Relaxed point defects in Zn2BeO3 (Imm2)

Each is one defect in a periodic cell, named by the atoms that it adds and removes. Nearby atoms may have rearranged, and its site needn't be the most stable one. Unless it was free, the lattice is the bulk crystal's, which may come from another functional.

One O vacancy (Be16O47Zn32, charge +2), loosely relaxed in r2SCAN:
95
Lattice="5.9698 0 -8.7438 5.9698 0 8.7438 5.9698 -9.1037 0" pbc="T T T"
O 8.844 -4.547 -7.446
Zn 10.41 -7.647 -6.546
Zn 7.454 -1.49 -6.548
Be 9.967 -4.55 -6.352
O 10.423 -5.87 -5.686
O 7.461 -3.212 -5.606
O 4.476 -0.007 -5.253
O 7.464 -0.009 -5.254
Be 8.955 -9.102 -4.372
Be 11.94 -9.098 -4.367
Zn 11.941 -6.008 -4.419
Zn 8.938 -6.056 -4.333
Zn 5.967 -3.076 -4.341
Zn 8.937 -3.045 -4.332
O 11.941 -7.731 -3.488
O 8.983 -7.767 -3.446
O 5.969 -1.337 -3.427
O 8.981 -1.332 -3.446
O 8.954 -4.551 -3.075
O 11.939 -4.551 -3.108
O 5.97 -4.55 -3.029
Zn 7.5 -7.673 -2.215
Zn 10.48 -7.623 -2.188
Zn 13.402 -7.625 -2.187
Be 4.469 -4.551 -2.175
Be 13.418 -4.55 -2.191
Be 7.471 -4.549 -2.176
Be 10.461 -4.55 -2.19
Zn 10.478 -1.475 -2.187
Zn 4.44 -1.427 -2.214
Zn 7.497 -1.426 -2.216
O 7.496 -5.898 -1.252
O 10.46 -5.894 -1.282
O 13.419 -5.894 -1.28
O 4.444 -3.202 -1.251
O 7.494 -3.2 -1.251
O 10.46 -3.206 -1.28
O 7.454 -9.102 -0.876
O 10.457 -9.102 -0.876
O 16.426 -9.099 -0.875
O 7.452 0 -0.876
Zn 5.971 -6.355 -0.239
Zn 5.968 -2.746 -0.24
Be 8.956 -9.103 0.017
Be 11.939 -9.057 0.023
Be 14.924 -9.103 0.017
Zn 9.006 -6.043 -0.003
Zn 11.938 -6.014 -0.008
Zn 14.874 -6.041 0.001
Zn 2.934 -3.056 -0.002
Zn 9.005 -3.058 0
Zn 11.941 -3.088 -0.008
Be 11.94 -0.044 0.022
O 8.962 -7.754 0.923
O 14.916 -7.754 0.924
O 11.939 -7.731 0.928
O 11.94 -1.369 0.928
O 2.977 -1.347 0.924
O 8.963 -1.347 0.924
O 5.97 -7.78 0.97
O 5.969 -1.322 0.971
O 9.068 -4.554 1.298
O 11.941 -4.55 1.313
Zn 7.498 -7.649 2.198
Zn 10.454 -7.61 2.195
Zn 13.424 -7.615 2.196
Be 13.341 -4.552 2.218
Be 10.54 -4.548 2.216
Zn 4.442 -1.452 2.199
Zn 7.499 -1.454 2.199
Zn 10.456 -1.484 2.196
Be 7.941 -4.55 2.389
O 7.49 -5.871 3.056
O 10.447 -5.887 3.138
O 13.432 -5.892 3.138
O 4.452 -3.228 3.057
O 7.485 -3.232 3.059
O 10.446 -3.209 3.137
O 10.445 -9.091 3.49
O 13.435 -9.092 3.49
Zn 5.969 -3.094 4.326
Be 8.954 -9.102 4.371
Zn 8.972 -6.057 4.414
Zn 11.942 -6.023 4.403
Zn 8.969 -3.044 4.412
Be 5.97 -0.002 4.374
O 8.929 -7.768 5.299
O 11.941 -7.764 5.316
O 5.968 -1.369 5.255
O 8.927 -1.333 5.299
O 8.956 -4.55 5.669
Zn 10.412 -7.674 6.527
Zn 7.429 -1.477 6.555
O 10.414 -5.9 7.493
O 7.45 -3.207 7.463

One O vacancy (Be16O47Zn32, charge +1, atomic moments summing to 0.6 μB), relaxed in r2SCAN:
95
Lattice="5.9698 0 -8.7438 5.9698 0 8.7438 5.9698 -9.1037 0" pbc="T T T"
O 8.844 -4.551 -7.448
Zn 10.445 -7.639 -6.579
Zn 7.458 -1.473 -6.553
Be 10.013 -4.551 -6.384
O 10.418 -5.875 -5.676
O 7.455 -3.203 -5.618
O 10.447 -9.091 -5.26
O 13.433 -9.092 -5.261
Be 8.955 -9.102 -4.363
Be 11.94 -9.088 -4.365
Be 14.925 -9.102 -4.364
Zn 11.94 -6.007 -4.416
Zn 8.935 -6.058 -4.339
Zn 5.968 -3.063 -4.347
Zn 8.934 -3.04 -4.339
O 11.94 -7.725 -3.478
O 8.957 -7.765 -3.438
O 5.97 -1.328 -3.441
O 8.959 -1.334 -3.439
O 11.94 -4.551 -3.1
O 5.97 -4.549 -3.06
O 8.961 -4.55 -3.083
Zn 7.462 -7.635 -2.18
Zn 10.464 -7.628 -2.191
Zn 13.416 -7.629 -2.188
Be 10.459 -4.551 -2.183
Be 13.42 -4.55 -2.182
Be 7.47 -4.549 -2.18
Zn 4.476 -1.466 -2.181
Zn 7.465 -1.464 -2.181
Zn 10.464 -1.473 -2.189
O 7.47 -5.895 -1.266
O 10.457 -5.897 -1.27
O 13.42 -5.896 -1.27
O 4.469 -3.205 -1.267
O 7.471 -3.203 -1.267
O 10.459 -3.205 -1.27
O 7.459 -9.103 -0.882
O 10.45 -9.102 -0.881
O 16.42 -9.102 -0.88
O 7.459 0.001 -0.88
Be 5.971 -9.076 0.004
Be 8.955 -9.102 0.01
Be 14.925 -9.102 0.012
Zn 8.965 -6.041 -0.018
Zn 11.939 -6.043 0.004
Zn 14.912 -6.043 -0.02
Zn 5.969 -5.926 -0.015
Zn 5.97 -3.172 -0.016
Zn 2.975 -3.058 -0.018
Zn 8.967 -3.056 -0.02
Zn 11.939 -3.055 0.004
Be 5.969 -0.024 0.004
O 8.962 -7.753 0.922
O 11.938 -7.782 0.928
O 14.916 -7.753 0.923
O 5.971 -7.677 0.899
O 5.969 -1.423 0.899
O 2.977 -1.347 0.922
O 8.963 -1.347 0.923
O 11.941 -1.318 0.929
O 9.066 -4.549 1.296
O 11.94 -4.55 1.306
Zn 7.465 -7.638 2.166
Zn 10.451 -7.626 2.191
Zn 13.427 -7.632 2.191
Be 13.352 -4.551 2.208
Be 10.528 -4.549 2.208
Zn 4.474 -1.464 2.166
Zn 7.464 -1.462 2.165
Zn 10.453 -1.468 2.191
Be 7.898 -4.55 2.36
O 7.493 -5.875 3.068
O 10.455 -5.896 3.126
O 13.426 -5.9 3.124
O 4.448 -3.227 3.068
O 7.491 -3.226 3.068
O 10.453 -3.2 3.125
O 4.477 -0.009 3.482
O 7.463 -0.009 3.484
Zn 5.97 -3.095 4.329
Zn 8.976 -6.06 4.406
Zn 11.942 -6.034 4.397
Zn 8.975 -3.042 4.406
Be 5.97 -0.012 4.378
O 8.951 -7.766 5.306
O 11.939 -7.772 5.302
O 5.969 -1.376 5.265
O 8.952 -1.335 5.305
O 8.948 -4.551 5.661
Zn 10.446 -7.638 6.564
Be 10.44 -4.551 6.564
Zn 7.446 -1.473 6.553
O 10.439 -5.899 7.476
O 7.452 -3.204 7.475

One Zn vacancy (Be16O48Zn31, charge -2), loosely relaxed in r2SCAN:
95
Lattice="5.9698 0 -8.7438 5.9698 0 8.7438 5.9698 -9.1037 0" pbc="T T T"
Be 5.97 -0.019 -8.707
O 8.96 -4.55 -7.434
Zn 10.496 -7.56 -6.617
Be 7.478 -4.555 -6.554
Zn 7.453 -1.43 -6.567
O 7.46 -3.187 -5.661
O 10.434 -5.893 -5.595
O 10.443 -9.075 -5.252
O 13.441 -9.075 -5.254
Be 8.961 -9.092 -4.363
Be 11.942 -9.075 -4.362
Zn 11.941 -6.028 -4.364
Zn 8.935 -3.06 -4.38
Zn 5.972 -3.049 -4.4
Zn 8.943 -6.036 -4.347
O 5.973 -1.328 -3.459
O 8.928 -7.765 -3.436
O 11.942 -7.747 -3.415
O 8.947 -1.336 -3.449
O 11.941 -4.555 -3.054
O 5.971 -4.511 -3.118
O 8.983 -4.526 -3.095
Zn 10.412 -7.6 -2.175
Zn 13.471 -7.597 -2.174
Be 4.495 -4.565 -2.177
Be 7.455 -4.564 -2.18
Be 10.435 -4.554 -2.168
Zn 4.49 -1.473 -2.181
Zn 7.456 -1.471 -2.181
Zn 10.441 -1.469 -2.188
Zn 7.406 -7.588 -2.119
O 7.484 -5.871 -1.355
O 4.479 -3.193 -1.281
O 7.467 -3.191 -1.282
O 10.44 -3.201 -1.264
O 10.435 -5.887 -1.236
O 13.452 -5.885 -1.235
O 10.451 -9.097 -0.89
O 13.433 -9.097 -0.89
O 1.508 -0.022 -0.885
O 10.436 -0.02 -0.886
Be 8.952 -9.097 0.011
Be 14.931 -9.096 0.011
Zn 11.945 -6.06 -0.004
Zn 8.805 -6.009 -0.018
Zn 15.085 -6.009 -0.019
Zn 5.974 -3.306 -0.015
Zn 3.007 -3.088 0.004
Zn 8.938 -3.088 0.004
Zn 11.942 -3.126 -0.013
Be 5.972 -0.03 0.008
O 11.942 -7.788 0.935
O 8.969 -7.748 0.914
O 14.918 -7.748 0.915
O 5.971 -1.401 0.871
O 11.941 -1.422 0.903
O 2.988 -1.345 0.921
O 8.953 -1.345 0.92
O 5.971 -7.9 0.975
O 11.942 -4.58 1.303
O 8.955 -4.549 1.311
O 5.971 -4.506 1.433
Zn 7.421 -7.562 2.124
Zn 10.436 -7.622 2.185
Zn 13.45 -7.625 2.182
Be 7.397 -4.552 2.205
Be 10.436 -4.554 2.19
Be 4.543 -4.55 2.203
Zn 4.505 -1.497 2.155
Zn 7.437 -1.5 2.156
Zn 10.457 -1.428 2.176
O 7.476 -5.895 3.148
O 10.45 -5.896 3.118
O 13.432 -5.899 3.115
O 4.462 -3.184 3.14
O 7.478 -3.186 3.141
O 10.451 -3.185 3.084
O 4.483 -0.013 3.473
O 7.461 -0.014 3.472
Be 8.953 -9.091 4.381
Zn 8.966 -6.031 4.398
Zn 11.942 -6.026 4.391
Zn 5.97 -3.089 4.376
Zn 8.975 -3.06 4.364
Be 5.972 -0.005 4.378
O 8.984 -7.763 5.307
O 11.942 -7.772 5.277
O 5.971 -1.351 5.297
O 8.968 -1.337 5.296
O 8.928 -4.523 5.649
Zn 10.507 -7.586 6.623
Be 7.48 -4.551 6.576
Zn 7.473 -1.467 6.554
O 10.431 -5.874 7.388
O 7.473 -3.199 7.48

One Zn vacancy (Be16O48Zn31, charge -1, atomic moments summing to 0.9 μB), loosely relaxed in r2SCAN:
95
Lattice="5.9698 0 -8.7438 5.9698 0 8.7438 5.9698 -9.1037 0" pbc="T T T"
Be 5.97 -0.011 -8.706
O 8.969 -4.551 -7.441
Zn 10.483 -7.582 -6.605
Be 7.478 -4.557 -6.561
Zn 7.453 -1.439 -6.565
O 7.466 -3.194 -5.659
O 10.437 -5.897 -5.605
O 13.443 -9.079 -5.252
O 10.439 -9.08 -5.249
Be 8.957 -9.095 -4.359
Be 11.942 -9.081 -4.363
Zn 8.946 -6.038 -4.357
Zn 11.941 -6.031 -4.369
Zn 8.936 -3.066 -4.377
Zn 5.972 -3.043 -4.408
O 5.972 -1.332 -3.459
O 8.951 -1.342 -3.451
O 8.925 -7.762 -3.426
O 11.94 -7.75 -3.42
O 5.972 -4.511 -3.122
O 8.964 -4.54 -3.083
O 11.942 -4.569 -3.045
Zn 10.425 -7.618 -2.173
Zn 13.454 -7.615 -2.172
Be 10.432 -4.557 -2.164
Be 4.515 -4.534 -2.195
Be 7.432 -4.531 -2.194
Zn 4.488 -1.47 -2.186
Zn 7.457 -1.468 -2.186
Zn 10.443 -1.471 -2.188
Zn 7.416 -7.603 -2.134
O 7.455 -5.865 -1.354
O 4.484 -3.192 -1.274
O 7.458 -3.189 -1.273
O 10.438 -3.204 -1.265
O 10.414 -5.895 -1.235
O 13.475 -5.893 -1.234
O 1.5 -0.013 -0.884
O 4.48 -0.001 -0.885
O 7.464 0 -0.885
O 10.444 -0.013 -0.887
Be 8.951 -9.099 0.01
Be 14.932 -9.098 0.009
Zn 11.945 -6.054 -0.008
Zn 8.816 -6.008 -0.014
Zn 15.075 -6.011 -0.014
Zn 5.97 -3.236 0
Zn 3.001 -3.078 0.002
Zn 8.943 -3.079 0.002
Zn 11.941 -3.115 -0.015
Be 5.972 -0.027 0.009
O 11.942 -7.782 0.928
O 8.963 -7.743 0.906
O 14.923 -7.743 0.906
O 5.973 -1.394 0.891
O 11.941 -1.41 0.906
O 2.989 -1.344 0.926
O 8.954 -1.344 0.925
O 5.97 -7.882 0.985
O 8.947 -4.55 1.304
O 11.942 -4.576 1.295
O 5.972 -4.479 1.427
Zn 7.431 -7.581 2.134
Zn 10.437 -7.626 2.178
Zn 13.449 -7.627 2.175
Be 4.525 -4.555 2.208
Be 7.419 -4.554 2.208
Be 10.437 -4.554 2.183
Zn 4.498 -1.489 2.172
Zn 7.448 -1.491 2.172
Zn 10.458 -1.435 2.179
O 7.474 -5.898 3.138
O 10.447 -5.897 3.108
O 13.435 -5.899 3.107
O 4.469 -3.195 3.144
O 7.475 -3.196 3.145
O 10.447 -3.19 3.085
O 4.482 -0.006 3.478
O 7.462 -0.006 3.477
Be 8.955 -9.094 4.383
Zn 8.964 -6.037 4.384
Zn 11.941 -6.027 4.371
Zn 5.972 -3.094 4.392
Zn 8.978 -3.067 4.368
Be 5.972 -0.001 4.378
O 8.982 -7.761 5.316
O 11.943 -7.763 5.282
O 5.972 -1.35 5.296
O 8.963 -1.343 5.294
O 8.949 -4.541 5.66
Zn 10.496 -7.606 6.603
Be 7.483 -4.555 6.58
Zn 7.471 -1.468 6.556
O 10.459 -5.87 7.385
O 7.475 -3.201 7.478

One Be vacancy (Be15O48Zn32, charge -2), loosely relaxed in r2SCAN:
95
Lattice="5.9698 0 -8.7438 5.9698 0 8.7438 5.9698 -9.1037 0" pbc="T T T"
O 8.955 -4.551 -7.444
Zn 10.464 -7.652 -6.621
Zn 7.449 -1.452 -6.621
O 10.437 -5.887 -5.638
O 7.474 -3.216 -5.638
O 4.469 0 -5.27
O 7.473 0.001 -5.27
Zn 11.94 -6.056 -4.405
Zn 8.966 -6.022 -4.377
Zn 8.945 -3.082 -4.377
Zn 5.97 -3.048 -4.405
Be 3 0 -4.361
Be 5.971 0.001 -4.387
Be 8.943 0 -4.361
O 11.941 -7.766 -3.457
O 8.971 -7.741 -3.48
O 8.94 -1.362 -3.479
O 5.97 -1.337 -3.457
O 8.956 -4.552 -3.069
O 11.941 -4.588 -3.07
O 5.971 -4.516 -3.07
Zn 10.435 -7.658 -2.188
Zn 13.447 -7.655 -2.186
Be 10.444 -4.577 -2.175
Be 13.438 -4.574 -2.175
Be 4.473 -4.529 -2.175
Be 7.468 -4.528 -2.175
Zn 4.463 -1.448 -2.187
Zn 7.476 -1.446 -2.188
Zn 7.473 -7.63 -2.144
Zn 10.439 -1.475 -2.144
O 7.469 -5.863 -1.274
O 10.445 -5.924 -1.263
O 13.439 -5.921 -1.262
O 4.472 -3.183 -1.263
O 7.466 -3.18 -1.263
O 10.443 -3.241 -1.274
O 7.901 -9.102 -1.06
O 10.01 -0.001 -1.06
O 4.591 0 -0.868
O 7.355 0 -0.868
Zn 11.944 -6.069 -0.003
Zn 5.97 -5.999 -0.007
Zn 8.942 -6.047 0.005
Zn 14.939 -6.045 0.009
Zn 2.972 -3.058 0.007
Zn 8.969 -3.058 0.006
Zn 11.94 -3.105 -0.007
Zn 5.968 -3.035 -0.003
Be 3.088 0.001 -0.014
Be 5.973 0 0.032
Be 8.856 0 -0.011
O 9.019 -7.756 0.943
O 14.863 -7.754 0.943
O 3.049 -1.347 0.941
O 8.894 -1.349 0.943
O 11.942 -7.764 0.97
O 5.971 -7.578 0.98
O 11.942 -1.526 0.978
O 5.971 -1.34 0.97
O 8.956 -4.552 1.298
O 11.941 -4.612 1.304
O 5.97 -4.491 1.305
Zn 7.446 -7.652 2.122
Zn 10.468 -1.451 2.122
Zn 10.46 -7.628 2.232
Zn 13.424 -7.627 2.232
Be 10.459 -4.556 2.199
Be 13.422 -4.556 2.2
Be 4.489 -4.548 2.2
Be 7.452 -4.548 2.199
Zn 4.489 -1.477 2.232
Zn 7.453 -1.476 2.232
O 7.474 -5.887 3.105
O 10.458 -5.893 3.133
O 13.423 -5.893 3.134
O 4.488 -3.211 3.133
O 7.453 -3.211 3.132
O 10.437 -3.216 3.105
O 4.497 -0.001 3.526
O 7.446 0 3.526
Zn 8.944 -6.021 4.366
Zn 11.94 -6.012 4.409
Zn 5.97 -3.093 4.409
Zn 8.966 -3.083 4.365
Be 5.971 0 4.433
O 8.94 -7.741 5.265
O 11.94 -7.745 5.335
O 5.971 -1.359 5.335
O 8.972 -1.364 5.263
O 8.955 -4.552 5.673
Zn 10.439 -7.629 6.6
Zn 7.473 -1.473 6.6
O 10.441 -5.864 7.47
O 7.469 -3.239 7.47

One Be vacancy (Be15O48Zn32, charge -1, atomic moments summing to 0.9 μB), loosely relaxed in r2SCAN:
95
Lattice="5.9698 0 -8.7438 5.9698 0 8.7438 5.9698 -9.1037 0" pbc="T T T"
O 8.956 -4.551 -7.449
Zn 10.429 -7.646 -6.591
Be 7.459 -4.548 -6.551
Zn 7.483 -1.458 -6.589
O 10.44 -5.9 -5.644
O 7.472 -3.205 -5.642
O 4.469 0 -5.268
O 7.474 0.001 -5.267
Be 14.921 -9.103 -4.358
Zn 8.96 -6.021 -4.377
Zn 11.937 -6.046 -4.395
Zn 5.974 -3.057 -4.395
Zn 8.952 -3.082 -4.376
Be 2.991 0 -4.358
Be 5.971 0.001 -4.38
O 11.941 -7.762 -3.459
O 8.97 -7.739 -3.479
O 8.942 -1.363 -3.478
O 5.971 -1.341 -3.459
O 8.956 -4.552 -3.07
O 11.941 -4.58 -3.071
O 5.971 -4.523 -3.071
Zn 10.436 -7.653 -2.189
Zn 13.445 -7.651 -2.187
Zn 7.477 -7.635 -2.157
Be 10.445 -4.569 -2.175
Be 13.437 -4.567 -2.176
Be 4.475 -4.536 -2.177
Be 7.467 -4.534 -2.176
Zn 4.466 -1.452 -2.188
Zn 7.475 -1.45 -2.187
Zn 10.435 -1.467 -2.156
O 7.468 -5.876 -1.27
O 10.448 -5.917 -1.265
O 13.435 -5.914 -1.266
O 4.477 -3.189 -1.266
O 7.464 -3.187 -1.265
O 10.444 -3.228 -1.27
O 7.864 -9.101 -1.034
O 10.048 0 -1.036
O 13.332 -9.103 -0.87
O 4.58 0 -0.871
Zn 11.944 -6.064 -0.005
Zn 5.97 -6.002 -0.024
Zn 8.953 -6.044 0.001
Zn 14.928 -6.043 0.001
Zn 2.984 -3.059 0.001
Zn 8.959 -3.059 0.001
Zn 11.941 -3.104 -0.023
Zn 5.969 -3.04 -0.004
Be 3.089 0 -0.01
Be 5.971 0 0.029
Be 8.855 0 -0.011
O 9.013 -7.754 0.942
O 14.87 -7.755 0.942
O 3.041 -1.349 0.943
O 8.898 -1.348 0.943
O 11.941 -7.758 0.965
O 5.972 -7.589 1.009
O 11.939 -1.527 1.018
O 5.971 -1.346 0.965
O 8.956 -4.552 1.295
O 11.941 -4.583 1.293
O 5.971 -4.523 1.292
Zn 7.484 -7.646 2.152
Zn 10.463 -7.626 2.229
Zn 13.42 -7.626 2.229
Be 4.483 -4.556 2.192
Be 7.459 -4.556 2.192
Be 10.453 -4.548 2.193
Zn 4.492 -1.477 2.229
Zn 7.448 -1.477 2.23
Zn 10.425 -1.459 2.155
O 7.468 -5.9 3.1
O 10.459 -5.884 3.125
O 13.424 -5.885 3.124
O 4.488 -3.219 3.123
O 7.452 -3.22 3.125
O 10.442 -3.205 3.103
O 4.497 0.001 3.521
O 7.445 0.001 3.521
Zn 8.949 -6.021 4.366
Zn 11.943 -6.016 4.402
Zn 5.969 -3.087 4.402
Zn 8.961 -3.082 4.367
Be 5.971 0 4.431
O 8.941 -7.738 5.266
O 11.941 -7.743 5.331
O 5.971 -1.36 5.332
O 8.97 -1.364 5.266
O 8.956 -4.552 5.672
Zn 10.436 -7.637 6.587
Zn 7.476 -1.465 6.589
O 10.444 -5.877 7.473
O 7.468 -3.226 7.474

One interstitial O atom (Be16O49Zn32, charge -2), loosely relaxed in r2SCAN:
97
Lattice="5.9698 0 -8.7438 5.9698 0 8.7438 5.9698 -9.1037 0" pbc="T T T"
O 8.963 -4.653 -7.457
Zn 7.359 -1.418 -6.634
Zn 10.622 -7.763 -6.536
Be 10.465 -4.607 -6.54
O 12.458 -8.876 -5.741
O 10.468 -5.978 -5.663
O 7.385 -3.317 -5.693
O 8.738 -1.011 -5.472
O 4.185 -0.08 -5.2
Zn 8.906 -2.857 -4.489
Be 11.685 -9.084 -4.432
Zn 11.949 -6.067 -4.401
Zn 8.982 -6.003 -4.382
Zn 5.979 -3.078 -4.408
O 5.966 -1.338 -3.487
O 11.877 -7.774 -3.443
O 8.921 -7.74 -3.416
O 5.981 -4.555 -3.09
O 11.944 -4.589 -3.086
O 8.961 -4.488 -3.124
O 9.138 -1.346 -3.149
Zn 13.445 -7.729 -2.286
Zn 10.421 -7.641 -2.184
Be 10.434 -4.57 -2.204
Be 13.435 -4.621 -2.205
Be 7.5 -4.507 -2.207
Zn 4.509 -1.503 -2.175
Zn 7.478 -1.457 -2.229
Zn 7.496 -7.579 -2.103
Zn 10.62 -1.558 -2.013
O 13.46 -5.993 -1.32
O 10.443 -5.921 -1.28
O 7.515 -5.827 -1.26
O 4.5 -3.248 -1.288
O 7.442 -3.176 -1.27
O 10.47 -3.306 -1.202
O 7.478 -9.092 -0.889
O 16.404 -9.087 -0.878
O 4.522 -0.003 -0.902
O 7.455 -0.005 -0.878
Zn 11.964 -6.087 -0.056
Zn 5.96 -5.945 -0.084
Zn 14.948 -6.127 -0.016
Zn 8.985 -6.035 0.019
Zn 3.007 -3.201 -0.01
Zn 11.973 -3.16 0.038
Zn 8.936 -3.091 -0.013
Zn 5.959 -3.039 0.013
Be 3.011 -0.053 -0.028
Be 5.983 -0.005 0.018
Be 8.958 -0.021 0.014
O 5.977 -7.667 0.733
O 2.966 -1.44 0.697
O 11.869 -1.379 0.803
O 9.022 -7.791 0.92
O 11.988 -7.768 0.925
O 8.922 -1.375 0.917
O 14.98 -7.81 0.955
O 5.927 -1.337 0.958
O 11.93 -4.651 1.284
O 8.956 -4.56 1.306
O 5.987 -4.545 1.283
Zn 7.481 -7.597 2.081
Zn 10.509 -7.681 2.218
Zn 13.494 -7.69 2.203
Be 10.452 -4.576 2.195
Be 13.417 -4.634 2.2
Be 7.465 -4.544 2.197
Zn 4.34 -1.459 2.193
Zn 7.429 -1.463 2.205
Zn 10.448 -1.454 2.18
O 13.44 -5.973 3.114
O 7.477 -5.891 3.089
O 10.463 -5.912 3.111
O 4.51 -3.284 3.099
O 7.466 -3.201 3.113
O 10.434 -3.213 3.085
O 7.486 -0.027 3.544
O 10.809 -9.014 3.563
Zn 8.962 -6.08 4.341
Zn 11.957 -6.063 4.384
Zn 5.945 -3.072 4.376
Zn 8.958 -3.061 4.372
Be 3.378 -0.193 4.409
Be 8.865 -0.027 4.441
Be 12.084 -9.094 4.461
O 8.97 -7.843 5.19
O 12.008 -7.738 5.399
O 6.058 -1.38 5.372
O 8.937 -1.383 5.385
O 8.955 -4.583 5.63
Zn 10.421 -7.671 6.523
Be 10.452 -4.57 6.523
Zn 7.504 -1.539 6.674
O 10.426 -5.915 7.415
O 7.461 -3.315 7.486
Be 11.925 -9.064 8.704

One interstitial O atom (Be16O49Zn32, charge -1, atomic moments summing to 0.9 μB), loosely relaxed in r2SCAN:
97
Lattice="5.9698 0 -8.7438 5.9698 0 8.7438 5.9698 -9.1037 0" pbc="T T T"
O 8.967 -4.612 -7.441
Zn 10.51 -7.71 -6.555
Zn 7.474 -1.492 -6.626
Be 10.462 -4.577 -6.548
O 7.478 -3.225 -5.66
O 6.42 -0.029 -5.707
O 10.463 -5.94 -5.65
O 4.185 -0.03 -5.207
Zn 8.978 -6.08 -4.374
Zn 11.957 -6.075 -4.399
Zn 5.99 -3.089 -4.399
Zn 8.964 -3.09 -4.395
Be 5.664 -0.028 -4.353
O 5.924 -1.368 -3.452
O 8.926 -7.768 -3.381
O 11.898 -7.792 -3.449
O 9.028 -1.37 -3.448
O 5.984 -4.57 -3.094
O 8.971 -4.574 -3.095
O 11.955 -4.592 -3.098
Zn 7.476 -1.467 -2.256
Zn 13.448 -7.703 -2.247
Zn 10.439 -7.64 -2.154
Be 10.463 -4.581 -2.198
Be 13.449 -4.619 -2.198
Be 7.477 -4.543 -2.196
Zn 4.473 -1.521 -2.151
Zn 10.481 -1.521 -2.151
Zn 7.478 -7.606 -2.097
O 13.447 -5.977 -1.297
O 7.478 -5.851 -1.252
O 10.482 -5.907 -1.273
O 4.507 -3.257 -1.271
O 10.448 -3.257 -1.271
O 7.475 -3.185 -1.295
O 1.508 -0.026 -0.883
O 4.529 -0.027 -0.897
O 7.476 -0.035 -0.899
O 10.426 -0.028 -0.895
Zn 11.969 -6.084 -0.005
Zn 14.927 -6.087 -0.005
Zn 5.97 -6.003 -0.014
Zn 8.987 -6.001 -0.015
Zn 3.009 -3.164 -0.014
Zn 11.942 -3.161 -0.013
Zn 5.994 -3.074 -0.003
Zn 8.96 -3.074 -0.008
Be 3.019 -0.028 -0.023
Be 5.995 -0.031 0.014
Be 8.958 -0.031 0.012
Be 11.939 -0.028 -0.023
O 5.951 -7.743 0.812
O 9.009 -7.742 0.811
O 3.031 -1.42 0.807
O 11.921 -1.42 0.809
O 11.965 -7.794 0.933
O 14.933 -7.796 0.934
O 5.985 -1.367 0.939
O 8.964 -1.368 0.935
O 5.987 -4.553 1.303
O 8.97 -4.55 1.301
O 11.957 -4.609 1.302
Zn 7.48 -7.679 2.118
Zn 10.424 -7.705 2.189
Zn 13.448 -7.685 2.209
Be 7.478 -4.576 2.198
Be 10.463 -4.578 2.197
Be 13.447 -4.594 2.2
Zn 7.475 -1.491 2.206
Zn 4.434 -1.447 2.192
Zn 10.514 -1.447 2.186
O 2.564 -0.041 3.037
O 7.479 -5.945 3.084
O 10.464 -5.94 3.096
O 13.448 -5.938 3.118
O 4.49 -3.216 3.098
O 7.476 -3.233 3.118
O 10.462 -3.215 3.095
O 4.801 -0.025 3.538
O 7.476 -0.035 3.54
Zn 8.972 -6.075 4.347
Zn 11.948 -6.076 4.372
Zn 5.976 -3.081 4.372
Zn 8.973 -3.081 4.371
Be 3.323 -0.03 4.39
Be 6.102 -0.029 4.448
Be 8.853 -0.031 4.446
O 9.027 -7.795 5.293
O 11.998 -7.766 5.365
O 6.027 -1.393 5.367
O 8.927 -1.394 5.367
O 8.97 -4.591 5.645
Be 10.461 -4.581 6.546
Zn 10.485 -7.64 6.592
Zn 7.478 -1.551 6.652
O 10.445 -5.906 7.473
O 7.475 -3.31 7.489
